Relaxed point defects in Ta2O5 (I4/mmm)

Each is one defect in a periodic cell, named by the atoms that it adds and removes. Nearby atoms may have rearranged, and its site needn't be the most stable one. Unless it was free, the lattice is the bulk crystal's, which may come from another functional.

One O vacancy (O119Ta48, charge +2), loosely relaxed in r2SCAN:
167
Lattice="0 0 -11.4233 10.2043 -10.2043 -5.7116 -10.2043 -10.2043 -5.7116" pbc="T T T"
O -0.005 -17.45 -20.948
Ta -0.008 -17.722 -19.044
O -1.402 -16.128 -19.025
O 1.411 -16.138 -19.04
Ta -2.767 -14.974 -19.04
Ta 2.756 -14.978 -19.039
O 0.034 -17.48 -17.135
O -3.066 -14.488 -17.136
O 3.039 -14.509 -17.136
Ta -4.785 -12.981 -17.136
Ta 4.739 -12.965 -17.135
O -3.069 -11.67 -17.136
O 8.741 -11.657 -17.136
O -0.015 -11.557 -17.136
O 3.096 -11.632 -17.136
O 5.898 -11.618 -17.135
O -5.878 -11.542 -17.136
Ta -7.608 -10.317 -17.133
Ta 2.012 -10.211 -17.136
O -1.396 -10.181 -15.254
O -7.09 -9.994 -15.318
O -1.444 -7.08 -15.312
Ta -0.008 -17.722 -15.226
O -1.402 -16.128 -15.246
O 1.412 -16.139 -15.229
Ta -2.767 -14.974 -15.232
Ta 2.757 -14.978 -15.232
O -1.415 -13.323 -15.233
O 1.414 -13.333 -15.22
O 4.289 -13.262 -15.225
O -4.293 -13.239 -15.236
Ta -0.002 -12.244 -15.238
O 1.33 -10.203 -15.232
O 7.229 -10.223 -15.229
Ta -0.014 -8.173 -15.241
O -4.287 -7.203 -15.227
O 4.268 -7.168 -15.231
O 1.386 -7.084 -15.235
O -8.711 -11.595 -13.475
O -5.919 -11.587 -13.354
Ta -7.473 -10.158 -13.351
O -8.759 -8.771 -13.379
O -0.005 -17.449 -13.321
O -3.044 -14.485 -13.329
O 3.061 -14.548 -13.313
O -6.001 -14.404 -13.329
Ta -4.766 -12.96 -13.33
Ta 4.76 -12.971 -13.324
O -3.119 -11.608 -13.331
O -0.008 -11.559 -13.332
O 3.117 -11.635 -13.315
O 5.934 -11.638 -13.319
Ta -2.027 -10.205 -13.328
Ta 2.026 -10.217 -13.329
Ta 7.519 -10.2 -13.325
O -3.097 -8.774 -13.322
O -0.022 -8.849 -13.339
O 3.103 -8.804 -13.331
O 5.914 -8.808 -13.326
O 8.774 -8.775 -13.328
Ta -4.749 -7.44 -13.3
Ta 4.758 -7.447 -13.328
O -5.974 -6.002 -13.327
O 5.989 -5.999 -13.332
O -3.003 -5.913 -13.328
O 3.025 -5.92 -13.329
O -5.883 -8.804 -13.247
Ta -0.018 -17.751 -11.423
O -1.417 -16.144 -11.423
O 1.388 -16.143 -11.423
Ta -2.769 -14.978 -11.424
Ta 2.733 -14.997 -11.424
O 1.415 -13.358 -11.424
O -1.409 -13.321 -11.424
O 4.306 -13.309 -11.424
O -4.294 -13.23 -11.425
Ta 0.006 -12.249 -11.425
O -7.336 -10.194 -11.423
O -1.348 -10.207 -11.425
O 1.345 -10.214 -11.425
O 7.239 -10.221 -11.423
Ta -0.013 -8.186 -11.425
O 4.274 -7.165 -11.424
O -4.243 -7.137 -11.425
O -1.414 -7.081 -11.425
O 1.407 -7.112 -11.426
Ta 2.733 -5.453 -11.425
Ta -2.774 -5.439 -11.425
O -1.404 -4.298 -11.426
O 1.363 -4.311 -11.424
O -4.206 -4.215 -11.425
O 4.159 -4.174 -11.425
Ta -0.089 -2.744 -11.424
O 1.405 -1.489 -11.421
O -5.882 -8.805 -9.601
Ta -4.748 -7.44 -9.55
O -3.044 -14.485 -9.52
O 3.061 -14.548 -9.535
O -6.001 -14.404 -9.521
Ta -4.766 -12.96 -9.519
Ta 4.76 -12.971 -9.523
O -5.919 -11.587 -9.494
O -3.12 -11.608 -9.519
O -0.009 -11.559 -9.518
O 3.117 -11.635 -9.534
O 5.935 -11.639 -9.528
Ta -7.473 -10.156 -9.489
Ta -2.026 -10.205 -9.522
Ta 2.026 -10.217 -9.521
Ta 7.519 -10.2 -9.521
O -8.758 -8.77 -9.468
O -3.097 -8.774 -9.529
O -0.022 -8.849 -9.512
O 3.103 -8.804 -9.517
O 5.915 -8.808 -9.522
O 8.775 -8.775 -9.518
Ta 4.758 -7.447 -9.521
O -5.973 -6.003 -9.522
O 5.989 -5.999 -9.516
O -3.002 -5.912 -9.523
O 3.025 -5.92 -9.521
O -0.011 -2.961 -9.521
O -8.712 -11.594 -9.373
Ta -2.697 -5.386 -7.694
O -1.415 -13.323 -7.615
O 1.414 -13.332 -7.629
O 4.289 -13.261 -7.623
O -4.292 -13.239 -7.613
Ta -0.002 -12.244 -7.611
O -1.396 -10.183 -7.596
O 1.33 -10.203 -7.618
O 7.228 -10.223 -7.618
Ta -0.014 -8.173 -7.61
O -4.285 -7.202 -7.624
O 4.268 -7.167 -7.617
O 1.386 -7.083 -7.616
Ta 2.761 -5.432 -7.617
O 1.405 -4.267 -7.612
O -4.189 -4.236 -7.608
O -1.364 -4.235 -7.623
Ta 0.061 -2.627 -7.626
O -1.392 -1.402 -7.617
O -7.089 -9.993 -7.53
O -1.443 -7.08 -7.539
Ta -2.103 -10.2 -5.713
Ta 7.481 -10.203 -5.712
O -3.428 -8.936 -5.714
O -0.032 -8.855 -5.714
O -8.769 -8.798 -5.713
O 3.094 -8.799 -5.713
O 5.907 -8.804 -5.712
O 8.776 -8.811 -5.712
Ta 4.749 -7.441 -5.713
Ta -4.494 -7.189 -5.713
O -6.081 -6.236 -5.714
O 5.981 -5.995 -5.712
O -3.091 -5.891 -5.713
O 3.026 -5.922 -5.713
O 0.079 -2.865 -5.712
Ta 2.76 -5.432 -3.809
O 1.405 -4.268 -3.813
O -4.189 -4.236 -3.818
O -1.365 -4.234 -3.802
Ta 0.061 -2.626 -3.798
O -1.392 -1.402 -3.808
Ta -2.697 -5.386 -3.733
O -0.008 -2.958 -1.904

One Ta vacancy (O120Ta47, charge -5), loosely relaxed in r2SCAN:
167
Lattice="0 0 -11.4233 10.2043 -10.2043 -5.7116 -10.2043 -10.2043 -5.7116" pbc="T T T"
O 0.015 -17.469 -20.936
O -1.42 -16.139 -19.06
O 1.412 -18.984 -18.995
Ta -0.003 -17.703 -19.038
O 4.138 -16.152 -18.99
O 1.362 -16.084 -19.047
Ta -2.774 -14.957 -19.041
Ta 2.691 -14.878 -19.044
O -0.012 -17.418 -17.135
O -3.042 -14.572 -17.135
O -5.944 -14.437 -17.136
O 2.981 -14.413 -17.136
O 5.984 -14.402 -17.136
Ta 4.762 -12.941 -17.136
Ta -4.512 -12.761 -17.135
O -3.085 -11.742 -17.135
O -8.765 -11.6 -17.136
O -5.939 -11.59 -17.135
O 0.231 -11.596 -17.135
O 3.17 -11.596 -17.136
O 5.959 -11.611 -17.136
O 1.412 -18.984 -15.277
O 4.139 -16.152 -15.282
Ta -0.116 -12.13 -15.274
Ta -0.115 -8.279 -15.275
Ta -0.003 -17.703 -15.232
O -1.42 -16.139 -15.211
O 1.362 -16.083 -15.223
Ta -2.773 -14.957 -15.229
Ta 2.691 -14.878 -15.228
O -4.324 -13.338 -15.194
O -1.453 -13.326 -15.237
O 1.335 -13.246 -15.175
O 4.277 -13.212 -15.234
O -7.288 -10.205 -15.207
O 1.43 -10.204 -15.218
O 7.268 -10.205 -15.231
O 1.336 -7.163 -15.175
O 4.277 -7.197 -15.234
O -4.324 -7.072 -15.195
O -1.453 -7.082 -15.238
O -1.199 -10.204 -15.072
O 6.004 -14.377 -13.363
O 6.003 -6.031 -13.362
O 0.015 -17.47 -13.334
O -3.054 -14.518 -13.316
O 3.057 -14.467 -13.337
Ta -4.799 -13.018 -13.333
Ta 4.752 -12.956 -13.33
O -5.959 -11.645 -13.346
O -3.158 -11.638 -13.327
O 0.049 -11.579 -13.297
O 3.129 -11.604 -13.294
O 5.924 -11.596 -13.33
Ta -7.511 -10.205 -13.319
Ta -2.067 -10.205 -13.342
Ta 2.009 -10.204 -13.325
Ta 7.512 -10.205 -13.33
O -5.959 -8.764 -13.347
O -3.159 -8.773 -13.327
O 0.048 -8.83 -13.296
O 3.127 -8.803 -13.294
O 5.923 -8.814 -13.331
O 8.777 -8.775 -13.317
Ta 4.752 -7.453 -13.329
Ta -4.8 -7.391 -13.334
O -3.054 -5.891 -13.317
O 3.057 -5.942 -13.337
O -1.392 -18.986 -11.423
Ta 0.086 -17.731 -11.423
O -1.409 -16.159 -11.423
O 1.438 -16.166 -11.424
Ta -2.749 -14.98 -11.423
Ta 2.862 -15.037 -11.424
O -1.414 -13.355 -11.424
O -4.314 -13.287 -11.423
O 1.421 -13.344 -11.425
O 4.314 -13.246 -11.424
Ta 0.015 -12.259 -11.424
O -7.189 -10.204 -11.424
O -1.379 -10.205 -11.424
O 1.35 -10.205 -11.424
O 7.251 -10.205 -11.424
Ta 0.016 -8.149 -11.424
O 4.314 -7.163 -11.424
O -4.313 -7.122 -11.425
O -1.412 -7.052 -11.424
O 1.423 -7.065 -11.424
Ta -2.749 -5.429 -11.425
Ta 2.862 -5.371 -11.424
O -1.409 -4.25 -11.425
O 1.439 -4.242 -11.424
Ta 0.086 -2.678 -11.424
O -1.392 -1.423 -11.424
O 0.049 -11.579 -9.552
O 3.129 -11.604 -9.554
O 0.047 -8.83 -9.552
O 3.127 -8.803 -9.553
O -3.054 -14.518 -9.531
O 3.056 -14.467 -9.511
O 6.004 -14.377 -9.485
Ta -4.8 -13.017 -9.514
Ta 4.752 -12.957 -9.518
O -5.959 -11.644 -9.502
O -3.159 -11.637 -9.521
O 5.924 -11.596 -9.518
Ta -7.512 -10.204 -9.53
Ta -2.067 -10.204 -9.506
Ta 2.009 -10.204 -9.523
Ta 7.512 -10.205 -9.518
O -5.959 -8.764 -9.502
O -3.159 -8.772 -9.523
O 5.924 -8.813 -9.517
O 8.777 -8.776 -9.53
Ta 4.752 -7.453 -9.518
Ta -4.8 -7.391 -9.515
O 6.003 -6.031 -9.485
O -3.054 -5.891 -9.532
O 3.057 -5.942 -9.511
O 0.015 -2.94 -9.514
O -1.199 -10.204 -7.777
O -4.324 -13.337 -7.653
O 1.334 -13.247 -7.672
O 1.336 -7.163 -7.674
O -4.323 -7.071 -7.655
O -1.454 -13.326 -7.61
O 4.277 -13.212 -7.614
Ta -0.116 -12.13 -7.574
O -7.288 -10.204 -7.641
O 1.429 -10.204 -7.63
O 7.268 -10.205 -7.616
Ta -0.115 -8.278 -7.574
O 4.278 -7.197 -7.613
O -1.452 -7.081 -7.612
Ta -2.773 -5.452 -7.619
Ta 2.692 -5.531 -7.62
O -1.419 -4.27 -7.637
O 1.363 -4.325 -7.625
O 4.14 -4.258 -7.567
Ta -0.003 -2.706 -7.616
O -1.427 -1.43 -7.606
O 1.412 -1.425 -7.572
Ta -7.37 -10.205 -5.713
Ta 2.03 -10.204 -5.712
Ta 7.57 -10.204 -5.712
O -8.764 -8.808 -5.712
O -5.938 -8.819 -5.713
O 0.231 -8.812 -5.713
O 3.169 -8.812 -5.712
O 5.959 -8.798 -5.712
O -3.084 -8.665 -5.713
Ta -4.512 -7.648 -5.713
Ta 4.763 -7.468 -5.712
O -5.944 -5.973 -5.713
O 2.982 -5.995 -5.712
O 5.984 -6.006 -5.712
O -3.042 -5.836 -5.713
O -0.012 -2.99 -5.713
O 4.139 -4.257 -3.857
O 1.411 -1.424 -3.853
Ta -2.773 -5.452 -3.807
Ta 2.692 -5.531 -3.804
O -1.42 -4.27 -3.789
O 1.363 -4.325 -3.801
Ta -0.003 -2.706 -3.81
O -1.427 -1.43 -3.819
O 0.014 -2.94 -1.912

One Ta vacancy (O120Ta47, charge -4, atomic moments summing to 0.9 μB), loosely relaxed in r2SCAN:
167
Lattice="0 0 -11.4233 10.2043 -10.2043 -5.7116 -10.2043 -10.2043 -5.7116" pbc="T T T"
O -0.013 -17.445 -20.937
O -4.194 -16.21 -19.051
O 1.401 -18.978 -19.013
Ta -0.013 -17.696 -19.036
O 4.15 -16.168 -18.997
O -1.419 -16.11 -19.042
O 1.371 -16.093 -19.046
Ta -2.773 -14.93 -19.037
Ta 2.7 -14.89 -19.044
O -0.019 -17.417 -17.135
O -3.052 -14.483 -17.135
O -5.973 -14.372 -17.136
O 2.995 -14.427 -17.136
Ta 4.769 -12.953 -17.136
Ta -4.568 -12.741 -17.135
O -3.143 -11.605 -17.136
O 0.251 -11.592 -17.135
O 3.187 -11.6 -17.135
O 5.97 -11.625 -17.136
O -5.928 -11.537 -17.135
O 1.401 -18.978 -15.259
O 4.149 -16.169 -15.275
O -1.453 -13.289 -15.256
Ta -0.085 -12.125 -15.271
Ta -0.085 -8.284 -15.271
O -1.453 -7.119 -15.257
Ta -0.013 -17.696 -15.234
O -4.195 -16.209 -15.219
O -1.419 -16.11 -15.23
O 1.371 -16.093 -15.224
Ta -2.773 -14.931 -15.234
Ta 2.7 -14.89 -15.227
O -4.332 -13.292 -15.207
O 1.35 -13.26 -15.174
O 4.293 -13.228 -15.232
O -7.309 -10.204 -15.22
O 1.451 -10.204 -15.216
O 7.262 -10.205 -15.232
O 4.293 -7.181 -15.231
O -4.332 -7.117 -15.208
O 1.35 -7.15 -15.173
O -1.181 -10.204 -15.069
O -0.013 -17.445 -13.333
O -3.055 -14.494 -13.324
O 3.067 -14.484 -13.334
Ta -4.804 -12.995 -13.333
Ta 4.762 -12.969 -13.328
O -5.966 -11.627 -13.341
O -3.153 -11.632 -13.329
O 0.073 -11.579 -13.296
O 3.148 -11.609 -13.291
O 5.933 -11.609 -13.328
Ta -7.531 -10.205 -13.323
Ta -2.054 -10.205 -13.34
Ta 2.033 -10.204 -13.322
Ta 7.51 -10.204 -13.329
O -5.967 -8.781 -13.342
O -3.154 -8.779 -13.328
O 0.073 -8.83 -13.295
O 3.147 -8.798 -13.29
O 5.933 -8.8 -13.328
O 8.773 -8.771 -13.319
Ta -4.804 -7.414 -13.333
Ta 4.762 -7.44 -13.327
O -3.055 -5.915 -13.325
O 3.067 -5.925 -13.334
O -1.394 -18.985 -11.423
O 1.425 -18.973 -11.424
Ta 0.029 -17.684 -11.423
O -1.423 -16.14 -11.424
O 1.418 -16.149 -11.423
Ta 2.86 -15.048 -11.424
Ta -2.763 -14.948 -11.424
O 1.434 -13.354 -11.424
O -4.311 -13.268 -11.424
O -1.405 -13.345 -11.424
O 4.318 -13.27 -11.424
Ta 0.035 -12.26 -11.424
O -7.238 -10.204 -11.424
O -1.364 -10.206 -11.424
O 1.37 -10.205 -11.424
O 7.249 -10.205 -11.424
Ta 0.036 -8.149 -11.424
O -4.31 -7.141 -11.425
O -1.403 -7.063 -11.424
O 1.436 -7.056 -11.424
O 4.318 -7.139 -11.424
Ta -2.762 -5.461 -11.425
Ta 2.861 -5.36 -11.424
O -1.423 -4.27 -11.425
O 1.419 -4.259 -11.424
O -4.219 -4.22 -11.425
Ta 0.029 -2.725 -11.425
O -1.394 -1.424 -11.424
O 1.424 -1.435 -11.425
O 0.072 -11.579 -9.553
O 3.148 -11.609 -9.557
O 0.073 -8.83 -9.553
O 3.147 -8.799 -9.557
O -3.055 -14.494 -9.524
O 3.067 -14.484 -9.514
Ta -4.804 -12.995 -9.515
Ta 4.762 -12.969 -9.52
O -5.967 -11.628 -9.507
O -3.153 -11.631 -9.519
O 5.933 -11.608 -9.52
Ta -7.531 -10.204 -9.525
Ta -2.054 -10.205 -9.509
Ta 2.033 -10.204 -9.526
Ta 7.51 -10.204 -9.518
O -5.966 -8.782 -9.507
O -3.153 -8.779 -9.521
O 5.933 -8.8 -9.52
O 8.774 -8.772 -9.529
Ta -4.803 -7.414 -9.516
Ta 4.762 -7.44 -9.52
O -3.055 -5.915 -9.524
O 3.067 -5.925 -9.514
O -0.013 -2.964 -9.515
O -1.181 -10.204 -7.78
O 1.349 -13.26 -7.675
O 1.351 -7.15 -7.675
O -4.332 -13.292 -7.64
O -1.454 -13.288 -7.591
O 4.293 -13.228 -7.617
Ta -0.086 -12.125 -7.576
O -7.309 -10.204 -7.628
O 1.451 -10.204 -7.632
O 7.262 -10.205 -7.615
Ta -0.085 -8.284 -7.577
O 4.293 -7.181 -7.616
O -4.332 -7.117 -7.641
O -1.452 -7.119 -7.592
Ta -2.773 -5.478 -7.614
Ta 2.7 -5.519 -7.621
O -1.419 -4.299 -7.619
O 1.372 -4.315 -7.624
O -4.194 -4.199 -7.629
O 4.15 -4.241 -7.574
Ta -0.013 -2.713 -7.614
O -1.431 -1.433 -7.607
O 1.401 -1.431 -7.59
Ta -7.513 -10.205 -5.713
Ta 2.051 -10.204 -5.712
Ta 7.557 -10.204 -5.712
O -5.928 -8.872 -5.713
O -3.143 -8.803 -5.713
O 0.25 -8.816 -5.713
O 3.186 -8.807 -5.712
O 5.97 -8.784 -5.712
Ta -4.569 -7.667 -5.713
Ta 4.769 -7.456 -5.712
O -5.974 -6.038 -5.713
O 2.996 -5.982 -5.712
O 5.985 -5.984 -5.711
O -3.053 -5.926 -5.713
O -0.019 -2.992 -5.713
O 4.15 -4.242 -3.851
Ta -2.773 -5.478 -3.812
Ta 2.7 -5.519 -3.804
O -1.419 -4.299 -3.807
O 1.371 -4.316 -3.802
O -4.194 -4.199 -3.797
Ta -0.013 -2.713 -3.812
O -1.431 -1.434 -3.817
O 1.401 -1.431 -3.835
O -0.013 -2.965 -1.911

One interstitial Ta atom (O120Ta49, charge +5), loosely relaxed in r2SCAN:
169
Lattice="0 0 -11.4233 10.2043 -10.2043 -5.7116 -10.2043 -10.2043 -5.7116" pbc="T T T"
O 0.037 -17.426 -20.957
O -1.482 -18.845 -19.169
Ta 0.103 -17.611 -19.064
O -1.364 -16.086 -19.061
O 4.238 -16.168 -19.008
O 1.447 -16.132 -18.976
Ta -2.731 -14.939 -19.048
Ta 2.794 -14.932 -19.011
O -0.072 -17.505 -17.154
O 5.908 -11.575 -17.184
O -3.05 -14.513 -17.141
O 3.071 -14.462 -17.102
O 6.022 -14.383 -17.13
Ta -4.768 -12.963 -17.141
Ta 4.768 -12.953 -17.118
O -5.957 -11.634 -17.142
O -3.129 -11.624 -17.133
O 3.121 -11.617 -17.131
O 0.002 -11.543 -17.126
Ta -2.038 -10.21 -17.128
Ta 2.036 -10.201 -17.129
Ta 7.505 -10.228 -17.106
O -7.221 -10.161 -15.255
Ta 0.016 -17.704 -15.246
O 1.398 -16.152 -15.239
O -1.405 -16.146 -15.24
Ta -2.74 -14.959 -15.237
Ta 2.749 -14.975 -15.224
O -4.295 -13.268 -15.234
O -1.401 -13.332 -15.229
O 1.434 -13.315 -15.214
O 4.36 -13.195 -15.192
Ta 0.01 -12.233 -15.223
O 7.21 -10.459 -15.177
O -1.343 -10.186 -15.226
O 1.382 -10.218 -15.215
Ta -0.005 -8.153 -15.221
O -4.309 -7.174 -15.223
O 1.432 -7.093 -15.222
O 4.275 -7.135 -15.234
O -1.371 -6.992 -15.216
O -8.619 -11.686 -13.492
O -5.876 -11.562 -13.353
Ta -7.399 -10.093 -13.36
Ta 7.474 -9.925 -13.431
O -0.086 -17.528 -13.343
O -3.061 -14.508 -13.334
O 3.033 -14.473 -13.32
Ta 4.74 -13.083 -13.275
Ta -4.732 -12.932 -13.337
O -3.091 -11.621 -13.329
O 0.031 -11.557 -13.32
O 3.333 -11.521 -13.303
Ta -2.018 -10.189 -13.321
Ta 2.085 -10.22 -13.32
O 5.848 -8.876 -13.287
O -8.813 -8.814 -13.339
O -5.92 -8.753 -13.273
O -3.119 -8.781 -13.318
O -0.016 -8.84 -13.325
O 3.087 -8.749 -13.332
Ta -4.725 -7.4 -13.312
Ta 4.726 -7.383 -13.327
O 6.035 -6.059 -13.333
O -3.037 -5.886 -13.343
O 3.063 -5.911 -13.338
O 6.339 -12.187 -12.838
O 1.359 -16.16 -11.478
O 7.414 -10.451 -11.505
O -1.372 -4.295 -11.47
Ta -0.019 -17.735 -11.435
O -1.427 -16.157 -11.428
O 4.159 -16.247 -11.42
Ta -2.759 -14.971 -11.428
Ta 2.717 -15.002 -11.41
O -4.31 -13.253 -11.429
O -1.424 -13.329 -11.419
O 1.404 -13.333 -11.416
O 4.21 -13.299 -11.399
Ta -0.009 -12.24 -11.416
O -7.315 -10.285 -11.449
O -1.342 -10.198 -11.415
O 1.384 -10.204 -11.424
Ta 0.001 -8.166 -11.422
O 4.276 -7.151 -11.43
O -4.253 -7.126 -11.405
O -1.413 -7.078 -11.422
O 1.413 -7.067 -11.426
Ta -2.751 -5.433 -11.419
Ta 2.743 -5.426 -11.425
O 1.378 -4.251 -11.419
O 4.193 -4.225 -11.423
Ta -0.024 -2.7 -11.413
O 1.402 -1.479 -11.363
O -1.422 -1.423 -11.402
O 6.021 -11.735 -9.695
O 5.907 -14.482 -9.553
O 5.91 -8.867 -9.612
O -5.945 -8.803 -9.554
O 8.769 -8.84 -9.565
O -3.068 -14.5 -9.522
O 3.013 -14.516 -9.503
Ta 4.717 -12.991 -9.519
Ta -4.759 -12.946 -9.526
O -5.944 -11.609 -9.533
O -3.133 -11.605 -9.518
O 3.157 -11.592 -9.5
O 0.008 -11.546 -9.513
Ta -7.494 -10.178 -9.539
Ta -2.032 -10.196 -9.513
Ta 2.034 -10.195 -9.51
Ta 7.431 -10.102 -9.452
O -8.79 -8.789 -9.543
O -3.111 -8.77 -9.514
O -0.003 -8.825 -9.507
O 3.125 -8.78 -9.51
Ta -4.768 -7.451 -9.525
Ta 4.752 -7.424 -9.544
O -6.002 -6.003 -9.514
O 6.013 -6.046 -9.526
O 3.07 -5.932 -9.523
O -2.995 -5.849 -9.492
O -0.238 -2.991 -9.485
Ta 0.3 -2.726 -7.741
O -4.308 -13.267 -7.624
O -1.423 -13.295 -7.616
O 1.413 -13.328 -7.595
O 4.294 -13.248 -7.613
Ta 0.009 -12.223 -7.608
O -7.306 -10.27 -7.638
O 7.355 -10.329 -7.631
O -1.357 -10.17 -7.609
O 1.354 -10.206 -7.609
Ta -0.01 -8.126 -7.607
O -4.268 -7.18 -7.618
O 1.455 -7.117 -7.619
O 4.296 -7.144 -7.626
O -1.321 -6.888 -7.599
Ta -2.869 -5.473 -7.578
Ta 2.828 -5.48 -7.617
O -4.475 -4.483 -7.617
O 1.336 -4.358 -7.588
O 4.149 -4.168 -7.621
O -1.301 -1.316 -7.458
O -1.944 -3.892 -7.143
Ta -2.121 -2.164 -5.961
O -5.954 -8.844 -5.769
O -0.19 -2.769 -5.805
Ta -7.53 -10.219 -5.732
O -8.829 -8.827 -5.736
O -3.128 -8.795 -5.698
O -0.006 -8.815 -5.707
O 3.139 -8.791 -5.711
O 5.954 -8.828 -5.695
Ta -4.799 -7.483 -5.709
Ta 4.78 -7.463 -5.712
O -3.105 -5.994 -5.699
O 5.981 -6.012 -5.712
O 3.055 -5.93 -5.718
O 8.724 -8.803 -5.613
O -1.59 -4.119 -4.112
O -1.541 -1.544 -4.149
O 1.322 -4.313 -3.897
Ta -2.807 -5.458 -3.834
Ta 2.779 -5.458 -3.832
O 4.148 -4.188 -3.816
O 1.369 -1.437 -3.825
Ta 0.11 -2.772 -3.748
O -0.157 -2.885 -1.935

O in place of one Ta atom (O121Ta47, charge +1, atomic moments summing to 1.7 μB), loosely relaxed in r2SCAN:
168
Lattice="0 0 -11.4233 10.2043 -10.2043 -5.7116 -10.2043 -10.2043 -5.7116" pbc="T T T"
O -0.019 -17.475 -20.902
O -1.41 -16.146 -19.06
Ta -0.004 -17.737 -18.992
O 1.401 -16.154 -19.023
Ta -2.758 -14.974 -19.015
Ta 2.756 -14.993 -19.038
O -0.037 -17.428 -17.096
O -2.943 -14.573 -17.108
O 3.036 -14.52 -17.133
Ta 4.732 -12.967 -17.135
Ta -4.755 -12.928 -17.082
O 5.943 -11.661 -17.133
O -3.091 -11.614 -17.126
O 0.004 -11.567 -17.134
O 3.119 -11.626 -17.135
Ta -1.993 -10.211 -17.135
Ta 2.028 -10.208 -17.135
O -5.891 -11.649 -16.941
O -7.935 -8.628 -15.855
O -7.775 -9.961 -15.392
O -4.264 -7.174 -15.267
Ta -0.001 -17.746 -15.202
O 1.395 -16.145 -15.202
Ta -2.747 -14.994 -15.195
Ta 2.75 -14.987 -15.223
O -4.239 -13.296 -15.194
O -1.395 -13.344 -15.197
O 1.423 -13.331 -15.235
O 4.287 -13.269 -15.233
Ta 0.007 -12.247 -15.225
O -1.334 -10.214 -15.223
O 1.359 -10.214 -15.231
O 7.247 -10.239 -15.237
Ta 0.005 -8.186 -15.228
O 4.284 -7.17 -15.23
O -1.394 -7.078 -15.217
O 1.423 -7.108 -15.232
O -1.395 -16.174 -15.094
O -5.95 -11.581 -13.517
Ta -7.536 -10.223 -13.488
O -5.948 -8.851 -13.54
Ta -4.783 -7.487 -13.422
O 0.086 -17.573 -13.29
O -3.076 -14.474 -13.292
O 3.047 -14.514 -13.33
Ta -4.784 -12.956 -13.339
Ta 4.758 -12.981 -13.326
O -8.701 -11.685 -13.3
O -3.127 -11.619 -13.313
O 0.007 -11.562 -13.326
O 3.121 -11.63 -13.329
O 5.926 -11.63 -13.322
Ta -2.028 -10.218 -13.324
Ta 2.034 -10.215 -13.325
Ta 7.516 -10.222 -13.332
O 0.008 -8.862 -13.327
O -3.126 -8.811 -13.322
O 3.122 -8.804 -13.324
O 5.94 -8.808 -13.322
O 8.782 -8.804 -13.304
Ta 4.771 -7.452 -13.327
O -6.007 -6.043 -13.329
O -3.083 -5.977 -13.349
O 5.991 -5.999 -13.33
O 3.039 -5.928 -13.332
O -8.781 -8.807 -13.206
O -7.159 -10.142 -11.515
Ta -0.24 -2.96 -11.453
Ta -0.068 -17.646 -11.377
O -1.45 -16.117 -11.4
O 1.348 -16.095 -11.393
Ta 2.776 -15.014 -11.419
Ta -2.805 -14.933 -11.397
O -1.419 -13.32 -11.41
O 1.42 -13.324 -11.428
O 4.293 -13.28 -11.425
O -4.353 -13.193 -11.406
Ta 0.008 -12.246 -11.422
O 7.275 -10.264 -11.425
O -1.351 -10.211 -11.424
O 1.354 -10.21 -11.424
Ta 0.002 -8.178 -11.425
O -4.327 -7.213 -11.437
O 4.282 -7.168 -11.424
O -1.426 -7.102 -11.436
O 1.4 -7.079 -11.422
Ta -2.921 -5.577 -11.449
Ta 2.788 -5.422 -11.429
O -1.488 -4.363 -11.435
O -4.247 -4.263 -11.439
O 1.398 -4.261 -11.448
O 4.217 -4.235 -11.419
O -1.4 -1.461 -11.447
O 1.444 -18.917 -11.275
Ta -7.47 -10.198 -9.743
O -8.729 -11.621 -9.64
O 0.228 -2.732 -9.63
O -3.088 -14.455 -9.507
O 3.049 -14.516 -9.515
Ta -4.786 -12.951 -9.463
Ta 4.759 -12.99 -9.521
O -3.136 -11.61 -9.521
O 0.008 -11.561 -9.519
O 3.12 -11.633 -9.524
O 5.925 -11.636 -9.522
Ta -2.028 -10.215 -9.523
Ta 2.034 -10.218 -9.522
Ta 7.513 -10.232 -9.517
O 0.007 -8.862 -9.524
O -8.727 -8.802 -9.547
O -3.125 -8.806 -9.536
O 3.125 -8.808 -9.519
O 5.942 -8.812 -9.539
O 8.801 -8.822 -9.506
Ta -4.782 -7.48 -9.481
Ta 4.77 -7.458 -9.525
O -6.015 -6.051 -9.534
O -3.084 -5.971 -9.546
O 6.002 -6.012 -9.501
O 3.045 -5.93 -9.52
O -5.967 -11.569 -9.35
O -5.948 -8.86 -9.325
O -1.376 -4.246 -7.834
O -1.382 -7.065 -7.651
Ta -2.734 -5.426 -7.652
O 1.368 -4.326 -7.662
Ta 0.016 -2.705 -7.664
O -1.389 -1.438 -7.673
O -1.411 -13.325 -7.631
O 1.414 -13.341 -7.616
O 4.281 -13.267 -7.614
O -4.287 -13.245 -7.598
Ta 0.007 -12.246 -7.62
O -1.334 -10.209 -7.625
O 1.36 -10.219 -7.616
O 7.235 -10.239 -7.615
Ta 0.005 -8.187 -7.623
O 4.292 -7.173 -7.616
O -4.221 -7.124 -7.645
O 1.435 -7.124 -7.615
Ta 2.758 -5.458 -7.626
O -4.19 -4.216 -7.643
O 4.173 -4.184 -7.604
O -7.759 -10.301 -7.339
O -8.036 -11.341 -6.748
O -5.758 -8.901 -5.959
Ta -4.753 -7.527 -5.77
Ta 7.527 -10.21 -5.714
O 0.02 -8.865 -5.713
O 3.123 -8.803 -5.71
O 5.937 -8.807 -5.712
O 8.774 -8.794 -5.713
O -3.008 -8.748 -5.719
Ta 4.766 -7.453 -5.712
O -6.041 -6.069 -5.73
O 5.972 -5.983 -5.696
O 3.037 -5.923 -5.713
O -2.902 -5.802 -5.738
O -0.016 -2.939 -5.746
Ta 2.759 -5.453 -3.809
Ta -2.733 -5.433 -3.828
O 1.38 -4.303 -3.809
O -4.198 -4.228 -3.8
O 4.174 -4.179 -3.803
Ta 0.03 -2.687 -3.836
O -1.402 -1.45 -3.786
O -1.381 -4.251 -3.685
O 0.19 -2.769 -1.868
